Relaxed surfaces of Co4SiP3 (Pm)

Miller indices refer to the conventional cell with roughly a = 5.0 Å, b = 3.2 Å, c = 5.6 Å, beta = 90.2°. A slab's termination, or an adsorbate's site, needn't be the most stable one. Unless it was free, the lattice is the bulk crystal's, which may come from another functional.

A (011) slab (16 Co, 12 P and 4 Si atoms), relaxed in r2SCAN with the first 12 atoms held:
32
Lattice="4.9925 0 0 -0.02 6.4289 0 0 0 24.3082" pbc="T T F"
Co 0.023 0.092 10.584
Co 2.468 3.377 10.625
Co 2.469 0.607 10.886
Co -0.011 3.848 10.902
P 0.896 1.928 11.662
P 1.527 5.178 11.683
Si 4.057 0.355 12.626
P 3.443 3.567 12.625
Co 2.468 1.728 13.433
Co 0.003 4.871 13.391
Co 4.981 2.199 13.71
Co 2.449 5.387 13.694
P 3.4 0.265 7.084
Si 4.072 3.488 7.14
Co 4.979 1.558 7.941
Co 2.473 4.834 8.03
Co 2.515 2.144 8.14
Co 4.913 5.385 8.162
P 0.889 3.464 8.739
P 1.572 0.283 8.753
Si 4.026 1.986 9.848
P 3.472 5.194 9.862
P 0.932 0.313 14.44
P 1.476 3.558 14.471
Si 4.074 5.241 15.521
P 3.411 2.018 15.559
Co 2.407 0.159 16.136
Co 0.056 3.313 16.177
Co 0.018 0.713 16.334
Co 2.451 3.886 16.32
P 1.594 2.005 17.218
P 0.865 5.223 17.173

A (10-1) slab (12 Co, 9 P and 3 Si atoms), relaxed in r2SCAN with the first 10 atoms held:
24
Lattice="3.2561 0 0 0 7.4468 0 0 0 24.3857" pbc="T T F"
Si 0 3.007 9.943
P 1.628 1.139 10.726
P 1.628 5.469 11.353
Co 0 6.997 11.413
Co 1.628 3.307 11.498
Co 1.628 1.228 12.92
Co 0 4.911 12.919
P 0 2.736 13.034
Si 0 7.121 13.659
P 1.628 5.252 14.443
P 1.628 4.423 7.098
P 1.628 1.323 7.541
Co 0 2.914 7.743
Co 1.628 6.597 7.86
Co 0 0.824 9.222
P 0 6.09 9.233
Co 1.628 4.558 9.282
Co 0 3.669 15.076
P 1.628 2.115 15.173
Co 1.628 7.386 15.182
Co 0 1.588 16.525
Co 1.628 5.337 16.592
P 0 6.872 16.855
Si 0 3.741 17.345

A (210) slab (24 Co, 18 P and 6 Si atoms, net moment 2.2 μB), relaxed in r2SCAN with the first 20 atoms held:
48
Lattice="5.5434 0 0 0.018 8.2056 0 0 0 25.4413" pbc="T T F"
Si 2.327 0.564 10.507
P 0.474 4.679 10.491
P 5.099 2.224 11.018
P 3.207 6.362 10.972
Co 3.925 4.111 11.232
Co 4.481 8.203 11.247
Co 1.669 5.408 12.216
Co 1.062 1.276 12.254
Si 2.327 3.148 12.488
P 0.474 7.263 12.472
P 3.189 0.74 12.953
P 5.099 4.808 12.999
Co 4.463 2.581 13.228
Co 3.925 6.695 13.213
Co 1.062 3.86 14.235
Co 1.669 7.992 14.197
P 0.456 1.642 14.453
Si 2.327 5.732 14.469
P 3.189 3.324 14.934
P 5.099 7.392 14.98
P 3.352 1.205 7.093
P 4.975 5.286 7.108
Co 3.951 7.287 7.425
Co 4.451 3.141 7.45
Co 1.764 0.327 8.337
P 0.514 2.13 8.433
Co 0.981 4.368 8.379
Si 2.279 6.222 8.404
P 3.1 3.87 8.914
P 5.248 7.926 8.957
Co 3.974 1.531 9.316
Co 4.427 5.634 9.336
Co 1.647 2.825 10.261
Co 1.098 6.893 10.292
Co 3.907 1.053 15.154
Co 4.461 5.16 15.165
Co 1.609 2.348 16.108
Co 1.097 6.394 16.141
P 0.354 4.152 16.528
Si 2.387 0.046 16.586
P 3.236 5.884 16.944
P 4.946 1.739 17.056
Co 3.799 3.609 17.055
Co 4.573 7.684 17.089
Co 0.972 0.777 18.053
Co 1.676 4.873 18.052
Si 2.213 2.614 18.356
P 0.662 6.879 18.352

A (101) slab (12 Co, 9 P and 3 Si atoms, net moment 1.3 μB), relaxed in r2SCAN with the first 10 atoms held:
24
Lattice="3.2561 0 0 0 7.4735 0 0 0 24.3197" pbc="T T F"
P 0 0.695 9.903
P 1.628 2.656 10.713
P 1.628 5.707 11.251
Co 1.628 0.425 11.391
Co 0 4.156 11.432
Co 1.628 2.575 12.879
Co 0 6.224 12.904
Si 0 0.997 13.015
P 0 4.043 13.607
P 1.628 6.005 14.416
P 1.628 6.778 7.057
P 1.628 2.359 7.491
Co 0 0.786 7.767
Co 1.628 4.537 7.754
Co 0 2.847 9.214
Co 1.628 6.7 9.235
Si 0 5.11 9.261
P 1.628 1.598 15.022
Co 0 0.011 15.068
Co 1.628 3.803 15.081
Co 0 2.09 16.458
Co 1.628 5.969 16.552
Si 0 4.316 16.831
P 0 7.385 17.261
